Relaxed structures from a DFT study of Hf(NEt2)4 adsorbed on β-Si3N4(0001) with 6.0 F and 6.0 NH per nm²

They can include metastable forms and reference structures, such as a clean host or a free molecule. Learned potentials proposed many of the starting structures, and made any amorphous part.

A slab (C16F9H67HfN64Si45), relaxed in r2SCAN+rVV10 with the first 60 atoms held:
202
Lattice="13.1581 0 0 -6.5791 11.3953 0 0 0 32" pbc="T T F"
H 10.907 0.976 5
H 6.859 1.361 5
H 1.971 1.461 5
H 4.328 4.775 5
H 0.28 5.159 5
H 8.55 5.26 5
H -2.251 8.573 5
H 6.859 8.957 5
H 1.971 9.058 5
H 4.546 1.866 5.36
H -0.657 2.727 5.36
H 9.268 3.005 5.359
H -2.033 5.664 5.36
H 5.922 6.525 5.36
H 2.689 6.803 5.359
H 4.546 9.463 5.36
H -0.657 10.323 5.36
H -3.89 10.602 5.359
N 8.772 0 6.197
Si 10.487 0.212 6.197
Si 7.731 1.379 6.197
Si 1.52 2.207 6.197
N -0.203 2.392 6.197
N 4.609 2.426 6.197
N 8.752 2.779 6.197
N 2.193 3.798 6.197
Si 3.908 4.011 6.197
Si 1.152 5.177 6.197
Si 8.099 6.006 6.197
N -1.97 6.225 6.197
N 6.376 6.191 6.197
N 2.173 6.577 6.197
N -4.386 7.597 6.197
Si -2.672 7.809 6.197
Si 7.731 8.975 6.197
Si 1.52 9.804 6.197
N -0.203 9.989 6.197
N 4.609 10.023 6.197
N -4.406 10.375 6.197
N 4.386 0 7.649
N 10.985 1.02 7.649
N 1.97 1.372 7.649
N 6.782 1.406 7.649
Si 5.059 1.591 7.649
Si -1.152 2.42 7.649
Si 9.251 3.586 7.649
N -2.193 3.799 7.649
N 4.406 4.818 7.649
N 0.203 5.205 7.649
N 8.549 5.171 7.649
Si -1.52 5.389 7.649
Si 5.427 6.218 7.649
Si 2.672 7.384 7.649
N 4.386 7.597 7.649
N -2.173 8.617 7.649
N 1.97 8.969 7.649
N 6.782 9.003 7.649
Si 5.059 9.188 7.649
Si -1.152 10.017 7.649
Si -3.908 11.183 7.649
N 8.772 0 9.104
Si 10.488 0.202 9.093
Si 7.739 1.385 9.093
Si 1.508 2.21 9.093
N -0.22 2.386 9.105
N 4.621 2.415 9.105
N 8.755 2.795 9.105
N 2.193 3.797 9.102
Si 3.909 3.999 9.09
Si 1.16 5.184 9.089
Si 8.089 6.009 9.093
N -1.959 6.215 9.104
N 6.361 6.185 9.104
N 2.177 6.592 9.103
N -4.386 7.597 9.105
Si -2.67 7.799 9.093
Si 7.739 8.982 9.093
Si 1.51 9.808 9.093
N -0.219 9.983 9.105
N 4.622 10.013 9.105
N -4.402 10.39 9.104
N 10.947 1.029 10.537
N 1.99 1.395 10.537
N 6.794 1.372 10.537
N 4.371 4.827 10.531
N 0.212 5.171 10.529
N 8.574 5.197 10.537
N -2.209 8.625 10.537
N 1.996 8.995 10.536
N 6.793 8.969 10.538
Si 5.078 1.589 10.572
Si -1.165 2.407 10.572
Si 9.242 3.602 10.573
Si -1.504 5.389 10.572
Si 5.419 6.203 10.572
Si 2.667 7.401 10.569
Si 5.077 9.187 10.572
Si -1.162 10.003 10.572
Si -3.914 11.197 10.572
N 4.386 0.001 10.675
N -2.194 3.8 10.676
N 4.388 7.597 10.674
N -0.146 2.353 11.948
N 4.618 2.504 11.947
N 8.684 2.745 11.95
N 6.439 6.145 11.947
N -1.968 6.3 11.948
N 2.109 6.54 11.94
N -0.14 9.947 11.947
N 4.611 10.098 11.946
N -4.47 10.341 11.947
Si 10.463 0.231 11.983
Si 7.726 1.35 11.984
Si 1.54 2.213 11.981
Si 3.88 4.027 11.97
Si 1.154 5.145 11.965
Si 8.126 6.015 11.983
Si -2.696 7.827 11.982
Si 7.726 8.949 11.984
Si 1.547 9.813 11.982
N 8.771 -0.001 12.136
N 2.191 3.791 12.118
N 8.77 7.598 12.139
H 4.633 1.979 12.813
H -0.605 2.634 12.807
H 9.131 3.029 12.814
H -1.986 5.762 12.807
H 5.981 6.4 12.814
H 2.554 6.816 12.807
H 4.643 9.577 12.814
H -0.606 10.185 12.814
H -4.032 10.626 12.815
F 4.307 4.888 13.24
F 0.2 5.11 13.238
F 10.919 1.074 13.258
F 6.761 1.32 13.255
F 2.045 1.4 13.257
F 8.644 5.198 13.251
F -2.239 8.677 13.254
F 6.762 8.934 13.253
F 2.045 8.993 13.256
H 6.419 4.385 14.459
H -1.668 4.662 14.501
H 5.202 6.538 14.845
H 6.963 6.79 14.907
H -0.797 2.378 15.089
H 8.079 2.771 15.112
H 10.245 3.588 15.107
H -0.008 6.163 15.267
H -1.299 7.365 15.34
C -2.019 4.144 15.407
C 6.116 6.302 15.394
C 6.315 4.799 15.475
H -3.638 7.476 15.504
H -2.737 9.734 15.634
H 8.183 8.61 15.654
C -0.94 3.156 15.844
H 5.402 4.346 15.89
C -0.601 6.779 15.942
H 5.856 2.101 15.959
H 0.021 3.649 16.001
C 7.813 3.024 16.154
C -4.123 8.172 16.203
N 7.477 4.439 16.257
N -2.409 5.096 16.427
H 6.026 6.742 16.389
H 0.079 7.472 16.444
C -3.141 9.291 16.547
H 7.096 1.035 16.613
C 6.723 2.062 16.619
H -1.229 2.666 16.777
H 8.72 2.833 16.753
C -1.339 5.925 16.969
H -2.306 8.909 17.137
H -3.625 10.085 17.117
Hf 8.931 5.4 17.305
N 8.543 7.413 17.349
H -0.605 5.319 17.522
H 6.396 2.305 17.632
H -1.788 6.594 17.721
H 7.016 8.802 17.653
C 7.752 8.232 18.248
H 6.367 6.671 18.831
H -4.786 8.985 18.756
H 6.939 4.166 19.148
N 8.969 4.571 19.176
H 8.181 1.954 19.32
H -2.133 4.815 19.322
C 7.023 7.413 19.297
C 7.787 4.026 19.828
C 10.201 4.449 19.943
H 7.729 6.879 19.935
H 6.406 8.057 19.927
H 10.437 3.394 20.146
C 7.89 2.546 20.19
H 6.929 2.176 20.552
H 7.533 4.595 20.736
H 8.625 2.371 20.977
H -3.16 6.281 21.083
C -2.959 5.222 21.26
H -1.99 5.134 21.756
H 9.441 4.845 21.949

A slab (C16F9H67HfN64Si45), relaxed in r2SCAN+rVV10 with the first 60 atoms held:
202
Lattice="13.1581 0 0 -6.5791 11.3953 0 0 0 32" pbc="T T F"
H 10.907 0.976 5
H 6.859 1.361 5
H 1.971 1.461 5
H 4.328 4.775 5
H 0.28 5.159 5
H 8.55 5.26 5
H -2.251 8.573 5
H 6.859 8.957 5
H 1.971 9.058 5
H 4.546 1.866 5.36
H -0.657 2.727 5.36
H 9.268 3.005 5.359
H -2.033 5.664 5.36
H 5.922 6.525 5.36
H 2.689 6.803 5.359
H 4.546 9.463 5.36
H -0.657 10.323 5.36
H -3.89 10.602 5.359
N 8.772 0 6.197
Si 10.487 0.212 6.197
Si 7.731 1.379 6.197
Si 1.52 2.207 6.197
N -0.203 2.392 6.197
N 4.609 2.426 6.197
N 8.752 2.779 6.197
N 2.193 3.798 6.197
Si 3.908 4.011 6.197
Si 1.152 5.177 6.197
Si 8.099 6.006 6.197
N -1.97 6.225 6.197
N 6.376 6.191 6.197
N 2.173 6.577 6.197
N -4.386 7.597 6.197
Si -2.672 7.809 6.197
Si 7.731 8.975 6.197
Si 1.52 9.804 6.197
N -0.203 9.989 6.197
N 4.609 10.023 6.197
N -4.406 10.375 6.197
N 4.386 0 7.649
N 10.985 1.02 7.649
N 1.97 1.372 7.649
N 6.782 1.406 7.649
Si 5.059 1.591 7.649
Si -1.152 2.42 7.649
Si 9.251 3.586 7.649
N -2.193 3.799 7.649
N 4.406 4.818 7.649
N 0.203 5.205 7.649
N 8.549 5.171 7.649
Si -1.52 5.389 7.649
Si 5.427 6.218 7.649
Si 2.672 7.384 7.649
N 4.386 7.597 7.649
N -2.173 8.617 7.649
N 1.97 8.969 7.649
N 6.782 9.003 7.649
Si 5.059 9.188 7.649
Si -1.152 10.017 7.649
Si -3.908 11.183 7.649
N 8.772 0 9.103
Si 10.488 0.201 9.091
Si 7.739 1.386 9.091
Si 1.51 2.211 9.092
N -0.218 2.386 9.103
N 4.622 2.416 9.104
N 8.755 2.794 9.104
N 2.194 3.799 9.105
Si 3.91 4 9.094
Si 1.16 5.183 9.091
Si 8.089 6.009 9.093
N -1.958 6.214 9.104
N 6.36 6.185 9.105
N 2.177 6.592 9.104
N -4.386 7.597 9.105
Si -2.67 7.799 9.092
Si 7.738 8.982 9.093
Si 1.509 9.808 9.093
N -0.219 9.983 9.105
N 4.621 10.012 9.106
N -4.403 10.391 9.104
N 10.95 1.028 10.533
N 1.996 1.399 10.534
N 6.792 1.373 10.534
N 4.371 4.826 10.539
N 0.213 5.167 10.533
N 8.575 5.197 10.537
N -2.207 8.624 10.536
N 1.993 8.995 10.538
N 6.793 8.968 10.537
Si 5.075 1.589 10.571
Si -1.16 2.404 10.57
Si 9.245 3.601 10.57
Si -1.503 5.384 10.568
Si 5.417 6.205 10.573
Si 2.663 7.4 10.572
Si 5.077 9.187 10.574
Si -1.163 10.003 10.572
Si -3.915 11.198 10.571
N 4.386 0 10.673
N -2.192 3.796 10.673
N 4.385 7.597 10.678
N -0.137 2.349 11.944
N 4.609 2.498 11.946
N 8.688 2.743 11.944
N 6.44 6.152 11.947
N -1.97 6.293 11.941
N 2.099 6.544 11.946
N -0.144 9.952 11.948
N 4.616 10.103 11.949
N -4.471 10.341 11.945
Si 10.46 0.232 11.976
Si 7.727 1.35 11.977
Si 1.551 2.217 11.98
Si 3.887 4.028 11.984
Si 1.143 5.146 11.979
Si 8.128 6.016 11.983
Si -2.69 7.823 11.98
Si 7.728 8.948 11.982
Si 1.543 9.814 11.983
N 2.193 3.8 12.141
N -4.383 7.598 12.139
N 2.191 11.393 12.13
H 4.6 1.959 12.806
H -0.598 2.608 12.809
H 9.137 3.018 12.809
H -1.942 5.771 12.809
H 5.976 6.398 12.812
H 2.537 6.835 12.811
H 4.644 9.584 12.819
H -0.61 10.208 12.811
H -4.021 10.617 12.811
F 10.904 1.094 13.242
F 6.77 1.325 13.249
F 2.074 1.398 13.243
F 0.165 5.109 13.239
F 4.349 4.871 13.257
F 8.626 5.196 13.257
F -2.213 8.65 13.255
F 6.761 8.916 13.251
F 2.044 8.996 13.258
H -2.5 11.274 14.32
H -0.29 1.486 14.663
H 2.288 5.875 14.851
H -4.026 9.335 14.857
H -4.889 10.895 14.915
H 5.077 1.978 14.952
H -1.504 3.641 15.043
H 0.774 2.773 15.194
H 2.88 3.563 15.38
C -4.106 10.292 15.375
C -2.773 11.02 15.367
H 4.82 11.35 15.414
C -0.04 2.116 15.529
H 6.197 10.253 15.563
H 6.509 0.063 15.708
H -1.991 10.326 15.708
H 0.99 5.183 15.835
C 2.038 5.486 15.84
C -1.246 2.985 15.88
C 5.007 1.623 15.995
H 11.033 2.379 16.11
H 3.998 4.658 16.146
C 5.44 10.802 16.126
N 3.795 0.827 16.171
H 7.151 1.616 16.222
C 2.952 4.315 16.182
C 6.316 0.923 16.35
H -4.427 10.079 16.4
H 2.155 6.306 16.549
N 0.461 1.292 16.618
H 4.921 2.525 16.613
H 4.797 10.078 16.632
H -1.025 3.613 16.747
C 12.655 0.341 17.155
H 6.308 0.583 17.387
Hf 2.334 1.644 17.365
N 2.652 3.663 17.451
H 11.846 0.861 17.693
H 6.594 11.131 17.908
H 4.377 5.825 18.061
H -3.068 9.902 18.17
H 1.957 5.344 18.525
C 2.702 4.539 18.609
H -1.815 10.996 18.743
C 4.074 5.157 18.868
H 4.832 4.375 18.963
C -2.613 10.327 19.066
N 2.342 0.794 19.212
H 0.818 2.22 19.366
H 2.41 3.955 19.485
H -2.171 9.513 19.643
H 4.063 5.741 19.791
C -3.631 11.072 19.907
C 1.272 1.423 19.982
H 0.458 0.701 20.163
H -4.423 10.374 20.232
H 3.44 0.019 20.828
H 2.585 2.657 21.195
C 1.705 2.022 21.318
H 0.9 2.624 21.746
H 1.953 1.242 22.038

A slab (C16F9H67HfN64Si45), relaxed in r2SCAN+rVV10 with the first 60 atoms held:
202
Lattice="13.1581 0 0 -6.5791 11.3953 0 0 0 32" pbc="T T F"
H 10.907 0.976 5
H 6.859 1.361 5
H 1.971 1.461 5
H 4.328 4.775 5
H 0.28 5.159 5
H 8.55 5.26 5
H -2.251 8.573 5
H 6.859 8.957 5
H 1.971 9.058 5
H 4.546 1.866 5.36
H -0.657 2.727 5.36
H 9.268 3.005 5.359
H -2.033 5.664 5.36
H 5.922 6.525 5.36
H 2.689 6.803 5.359
H 4.546 9.463 5.36
H -0.657 10.323 5.36
H -3.89 10.602 5.359
N 8.772 0 6.197
Si 10.487 0.212 6.197
Si 7.731 1.379 6.197
Si 1.52 2.207 6.197
N -0.203 2.392 6.197
N 4.609 2.426 6.197
N 8.752 2.779 6.197
N 2.193 3.798 6.197
Si 3.908 4.011 6.197
Si 1.152 5.177 6.197
Si 8.099 6.006 6.197
N -1.97 6.225 6.197
N 6.376 6.191 6.197
N 2.173 6.577 6.197
N -4.386 7.597 6.197
Si -2.672 7.809 6.197
Si 7.731 8.975 6.197
Si 1.52 9.804 6.197
N -0.203 9.989 6.197
N 4.609 10.023 6.197
N -4.406 10.375 6.197
N 4.386 0 7.649
N 10.985 1.02 7.649
N 1.97 1.372 7.649
N 6.782 1.406 7.649
Si 5.059 1.591 7.649
Si -1.152 2.42 7.649
Si 9.251 3.586 7.649
N -2.193 3.799 7.649
N 4.406 4.818 7.649
N 0.203 5.205 7.649
N 8.549 5.171 7.649
Si -1.52 5.389 7.649
Si 5.427 6.218 7.649
Si 2.672 7.384 7.649
N 4.386 7.597 7.649
N -2.173 8.617 7.649
N 1.97 8.969 7.649
N 6.782 9.003 7.649
Si 5.059 9.188 7.649
Si -1.152 10.017 7.649
Si -3.908 11.183 7.649
N 8.772 0.001 9.104
Si 10.489 0.203 9.092
Si 7.739 1.387 9.093
Si 1.51 2.21 9.093
N -0.218 2.387 9.104
N 4.621 2.415 9.105
N 8.755 2.795 9.104
N 2.193 3.798 9.104
Si 3.909 4 9.093
Si 1.159 5.183 9.092
Si 8.089 6.01 9.092
N -1.958 6.214 9.105
N 6.36 6.185 9.104
N 2.175 6.592 9.104
N -4.386 7.598 9.104
Si -2.669 7.799 9.093
Si 7.739 8.983 9.092
Si 1.509 9.809 9.09
N -0.219 9.984 9.104
N 4.62 10.013 9.103
N -4.402 10.392 9.105
N 10.952 1.028 10.535
N 1.995 1.398 10.538
N 6.794 1.375 10.538
N 4.369 4.826 10.537
N 0.214 5.168 10.536
N 8.574 5.198 10.536
N -2.21 8.625 10.537
N 1.996 8.997 10.532
N 6.792 8.969 10.534
Si 5.077 1.589 10.573
Si -1.161 2.407 10.571
Si 9.245 3.604 10.57
Si -1.503 5.388 10.573
Si 5.415 6.204 10.569
Si 2.662 7.4 10.571
Si 5.075 9.184 10.568
Si -1.16 10.001 10.573
Si -3.912 11.198 10.572
N 4.388 -0.001 10.676
N -2.192 3.799 10.672
N 4.383 7.595 10.672
N -0.141 2.354 11.947
N 4.614 2.5 11.948
N 8.693 2.748 11.945
N 6.435 6.153 11.943
N -1.966 6.299 11.949
N 2.1 6.545 11.948
N -0.136 9.944 11.947
N 4.608 10.093 11.94
N -4.471 10.341 11.946
Si 10.467 0.228 11.979
Si 7.73 1.358 11.982
Si 1.546 2.217 11.983
Si 3.887 4.028 11.983
Si 1.147 5.145 11.98
Si 8.121 6.018 11.98
Si -2.696 7.826 11.982
Si 7.724 8.949 11.979
Si 1.552 9.82 11.974
N 8.773 0.006 12.133
N 2.195 3.797 12.134
N 8.769 7.598 12.133
H 4.64 1.976 12.814
H -0.608 2.603 12.811
H 9.156 3.019 12.805
H -1.917 5.789 12.823
H 5.966 6.394 12.808
H 2.538 6.833 12.814
H 4.627 9.569 12.806
H -0.596 10.193 12.815
H -4.027 10.62 12.813
F 6.756 8.933 13.245
F 2.083 9.004 13.238
F 10.939 1.056 13.255
F 6.774 1.341 13.258
F 2.045 1.399 13.258
F 4.344 4.873 13.256
F 0.182 5.104 13.25
F 8.611 5.203 13.259
F -2.237 8.667 13.255
H 10.652 3.928 14.309
H 0.19 7.94 14.511
H 0.357 10.198 14.819
H 9.434 2.754 14.87
H 7.096 6.737 14.88
H -1.411 10.286 15.003
H -4.454 8.697 15.093
C 10.286 3.366 15.175
H 2.335 6.848 15.233
H -0.069 6.432 15.345
H -3.718 7.123 15.32
H 11.074 2.679 15.488
C 0.271 7.459 15.497
C -0.455 10.412 15.517
H 6.226 0.061 15.819
C 7.354 7.185 15.841
C -4.423 7.839 15.785
H 9.013 4.904 15.95
C 1.734 7.438 15.932
H 2.165 8.44 15.969
H 6.583 7.918 16.084
H -0.504 4.138 16.253
C 9.864 4.312 16.294
N -0.626 8.083 16.457
H 7.334 6.401 16.601
N -2.259 5.225 16.735
C -0.382 9.49 16.73
H 1.831 6.986 16.923
H -4.952 10.046 16.994
H 9.489 3.699 17.131
C -0.999 4.592 17.125
N -3.899 8.243 17.08
H 0.595 9.63 17.22
Hf -2.192 7.167 17.381
H -0.307 5.386 17.452
H -1.127 9.823 17.465
C -4.694 9.263 17.728
H 11.426 2.721 17.969
H 7.501 8.854 18.076
C -1.107 3.57 18.252
H -0.119 3.183 18.511
H -3.064 10.398 18.585
C -3.98 9.897 18.908
H -1.539 4.03 19.143
H 9.459 5.259 19.075
H -0.134 8.506 19.198
H 8.677 6.802 19.446
N -1.747 7.199 19.383
H -4.62 10.638 19.39
H 0.85 6.24 19.519
H -3.7 9.146 19.649
C 9.293 6.001 19.862
C -0.559 7.828 19.942
C -2.548 6.538 20.4
C 0.529 6.844 20.371
H 8.726 5.514 20.657
H 1.4 7.376 20.76
H -0.844 8.45 20.806
H -1.996 5.709 20.87
H 0.179 6.167 21.152
H -2.76 7.253 21.214

A slab (C16F9H67HfN64Si45), relaxed in r2SCAN+rVV10 with the first 60 atoms held:
202
Lattice="13.1581 0 0 -6.5791 11.3953 0 0 0 32" pbc="T T F"
H 10.907 0.976 5
H 6.859 1.361 5
H 1.971 1.461 5
H 4.328 4.775 5
H 0.28 5.159 5
H 8.55 5.26 5
H -2.251 8.573 5
H 6.859 8.957 5
H 1.971 9.058 5
H 4.546 1.866 5.36
H -0.657 2.727 5.36
H 9.268 3.005 5.359
H -2.033 5.664 5.36
H 5.922 6.525 5.36
H 2.689 6.803 5.359
H 4.546 9.463 5.36
H -0.657 10.323 5.36
H -3.89 10.602 5.359
N 8.772 0 6.197
Si 10.487 0.212 6.197
Si 7.731 1.379 6.197
Si 1.52 2.207 6.197
N -0.203 2.392 6.197
N 4.609 2.426 6.197
N 8.752 2.779 6.197
N 2.193 3.798 6.197
Si 3.908 4.011 6.197
Si 1.152 5.177 6.197
Si 8.099 6.006 6.197
N -1.97 6.225 6.197
N 6.376 6.191 6.197
N 2.173 6.577 6.197
N -4.386 7.597 6.197
Si -2.672 7.809 6.197
Si 7.731 8.975 6.197
Si 1.52 9.804 6.197
N -0.203 9.989 6.197
N 4.609 10.023 6.197
N -4.406 10.375 6.197
N 4.386 0 7.649
N 10.985 1.02 7.649
N 1.97 1.372 7.649
N 6.782 1.406 7.649
Si 5.059 1.591 7.649
Si -1.152 2.42 7.649
Si 9.251 3.586 7.649
N -2.193 3.799 7.649
N 4.406 4.818 7.649
N 0.203 5.205 7.649
N 8.549 5.171 7.649
Si -1.52 5.389 7.649
Si 5.427 6.218 7.649
Si 2.672 7.384 7.649
N 4.386 7.597 7.649
N -2.173 8.617 7.649
N 1.97 8.969 7.649
N 6.782 9.003 7.649
Si 5.059 9.188 7.649
Si -1.152 10.017 7.649
Si -3.908 11.183 7.649
N 8.771 0 9.105
Si 10.488 0.201 9.091
Si 7.738 1.385 9.093
Si 1.509 2.211 9.092
N -0.219 2.387 9.104
N 4.621 2.416 9.103
N 8.755 2.793 9.104
N 2.193 3.798 9.105
Si 3.909 4 9.092
Si 1.16 5.184 9.093
Si 8.089 6.009 9.092
N -1.958 6.213 9.105
N 6.361 6.185 9.104
N 2.176 6.593 9.105
N -4.386 7.597 9.104
Si -2.669 7.799 9.092
Si 7.739 8.982 9.091
Si 1.508 9.807 9.093
N -0.22 9.985 9.105
N 4.621 10.012 9.103
N -4.403 10.391 9.105
N 10.949 1.028 10.534
N 1.992 1.398 10.536
N 6.791 1.374 10.537
N 4.371 4.826 10.535
N 0.214 5.169 10.537
N 8.574 5.195 10.536
N -2.207 8.624 10.537
N 1.989 8.995 10.539
N 6.793 8.969 10.535
Si 5.074 1.59 10.57
Si -1.163 2.405 10.57
Si 9.243 3.6 10.571
Si -1.503 5.385 10.571
Si 5.417 6.205 10.57
Si 2.664 7.401 10.571
Si 5.077 9.186 10.57
Si -1.164 10.004 10.572
Si -3.916 11.198 10.573
N 4.384 0.001 10.675
N 10.964 3.797 10.674
N 4.386 7.598 10.674
N -0.141 2.354 11.945
N 4.604 2.5 11.943
N 8.684 2.744 11.947
N 6.439 6.151 11.944
N -1.967 6.294 11.946
N 2.109 6.543 11.946
N -0.146 9.955 11.95
N 4.608 10.097 11.943
N -4.47 10.338 11.948
Si 10.461 0.231 11.978
Si 7.724 1.35 11.982
Si 1.545 2.218 11.98
Si 3.884 4.032 11.981
Si 1.147 5.151 11.983
Si 8.126 6.014 11.981
Si -2.692 7.822 11.979
Si 7.73 8.944 11.977
Si 1.541 9.815 11.984
N 8.769 -0.001 12.136
N 2.191 3.799 12.142
N -4.384 7.593 12.13
H 4.561 1.955 12.796
H -0.602 2.613 12.81
H 9.134 3.021 12.811
H -1.941 5.77 12.812
H 5.973 6.394 12.809
H 2.555 6.822 12.811
H 4.605 9.567 12.806
H -0.608 10.229 12.809
H -4.026 10.619 12.815
F 10.915 1.094 13.24
F 2.044 1.389 13.246
F 4.343 4.897 13.24
F 6.771 8.905 13.249
F 6.766 1.322 13.257
F 0.187 5.138 13.256
F 8.624 5.197 13.257
F -2.235 8.659 13.257
F 2.04 8.995 13.258
H 4.005 0.163 14.414
H 5.348 10.546 14.546
H -1.595 3.173 14.611
H 5.051 2.251 14.77
H 3.425 2.949 14.978
H 0.884 3.304 15.061
H -1.04 9.709 15.163
H -3.409 10.256 15.245
H 0.224 1.685 15.279
H 3.738 10.27 15.256
H 4.993 9.03 15.382
C 4.811 10.108 15.387
C -2.703 11.079 15.403
C 4.362 2.706 15.484
C -1.197 3.259 15.626
C 0.225 2.702 15.712
H 4.824 3.637 15.819
C -1.357 10.504 15.841
H -1.226 4.314 15.897
H 7.275 8.892 15.912
H -0.576 11.267 15.852
H 11.292 2.713 16.294
N 3.286 0.604 16.351
H 11.571 0.409 16.687
C 4.096 1.778 16.662
C 5.302 10.755 16.677
H -1.433 10.082 16.846
N 6.74 10.722 16.839
C 7.354 9.399 16.885
H 1.694 4.515 17.014
H -4.72 9.539 17.043
H 5.052 1.489 17.124
N 0.764 2.635 17.068
Hf 1.517 0.748 17.36
H 3.571 2.357 17.438
H 4.791 10.285 17.532
C 0.985 3.946 17.644
H 0.054 4.53 17.642
H 5.778 8.249 17.852
H 7.384 7.539 17.99
C 6.835 8.483 17.989
H 4.077 0.687 19.049
H 6.959 8.953 18.967
H 2.447 3.346 19.141
C 1.504 3.893 19.07
H -2.949 9.651 19.131
N 2.012 0.498 19.333
H -0.539 1.474 19.383
H 1.666 4.904 19.447
H 5.887 11.109 19.411
H 0.789 3.395 19.726
C 3.38 0.296 19.795
C 12.775 0.58 19.997
C -2.85 10.227 20.054
C 1.066 0.458 20.438
H -1.822 10.127 20.412
H 3.548 0.881 20.713
H -3.508 9.781 20.802
H 12.119 0.655 20.865
H -5.402 10.925 21.019
H 1.301 1.278 21.138
